Relaxed structures: InAs0.9375P0.0625/In0.1875Ga0.8125As0.4375Sb0.5625 on GaSb(001)

Each layer is strained to the substrate's lattice, and an alloy is one quasirandom cell.

A superlattice of the two layers (As34Ga20In28PSb13), relaxed in r2SCAN:
96
Lattice="8.6394 0 0 0 8.6394 0 0 0 35.7227" pbc="T T T"
In 0.004 0.023 0.677
In 4.286 4.239 0.715
In 0.03 4.307 0.652
In 4.31 0.082 0.79
As 6.507 0.022 2.236
As 2.139 4.3 2.241
As 6.495 4.304 2.179
As 2.127 0.024 2.254
In 2.154 6.479 3.737
In 6.482 6.468 3.712
In 2.13 2.165 3.787
In 6.508 2.177 3.757
As 4.325 6.478 5.241
As 4.326 2.165 5.254
As 8.631 2.166 5.321
As 8.632 6.476 5.253
In 4.321 4.324 6.772
In 8.638 4.344 6.806
In 4.323 8.638 6.769
In 8.636 8.618 6.801
As 2.17 4.333 8.303
As 6.469 4.333 8.304
As 2.171 8.627 8.308
As 6.468 8.627 8.308
In 2.161 2.165 9.807
In 6.479 2.163 9.801
In 2.203 6.474 9.847
In 6.439 6.476 9.84
As 4.325 2.173 11.318
As 8.635 2.164 11.326
P 4.326 6.463 11.305
As 8.636 6.475 11.322
In 4.324 8.587 12.747
In 4.336 4.369 12.808
In -0.001 8.635 12.836
In 8.624 4.323 12.852
As 2.174 4.334 14.326
As 2.199 8.622 14.293
As 6.444 8.623 14.308
As 6.467 4.333 14.39
In 2.218 2.146 15.795
In 2.181 6.491 15.843
In 6.43 2.119 15.852
In 6.46 6.519 15.895
As 0.033 2.035 17.262
As 4.294 2.159 17.433
As 4.294 6.481 17.441
As 0.027 6.593 17.358
Ga 0.104 0.038 18.729
In 0.014 4.277 18.669
Ga 4.216 0.002 18.761
Ga 4.308 4.321 18.76
As 2.158 0.019 20.189
Sb 6.484 0.025 20.151
Sb 2.216 4.303 20.35
Sb 6.428 4.289 20.326
Ga 2.184 2.01 21.731
Ga 6.561 6.547 21.685
Ga 2.109 6.632 21.657
Ga 6.456 2.081 21.795
As 0.006 6.628 23.021
As 0.011 2.014 23.054
Sb 4.344 6.521 23.141
As 4.313 2.078 23.15
In 8.631 4.331 24.366
Ga 4.332 4.198 24.481
Ga 8.629 8.633 24.525
Ga 4.342 0.076 24.632
As 2.15 8.591 25.868
As 6.496 0.031 25.96
Sb 2.22 4.379 25.997
Sb 6.428 4.282 26.085
Ga 2.192 6.632 27.365
Ga 6.45 6.638 27.406
In 2.092 2.024 27.485
Ga 6.547 1.99 27.512
As 8.558 1.985 28.946
Sb 0.019 6.615 28.864
Sb 4.299 6.574 28.983
Sb 4.391 2.099 29.079
In 8.612 4.216 30.32
Ga 0.057 0.073 30.501
Ga 4.331 4.358 30.467
Ga 4.219 8.634 30.655
As 2.098 0.037 31.99
Sb 6.506 0.008 32.024
Sb 2.192 4.303 31.992
Sb 6.435 4.316 32.045
Ga 2.046 6.585 33.381
Ga 2.158 2.075 33.476
Ga 6.602 6.494 33.514
Ga 6.457 2.146 33.568
As 0.012 2.153 34.828
Sb 4.291 6.518 34.833
As 4.288 2.124 34.86
As 0.038 6.497 34.86
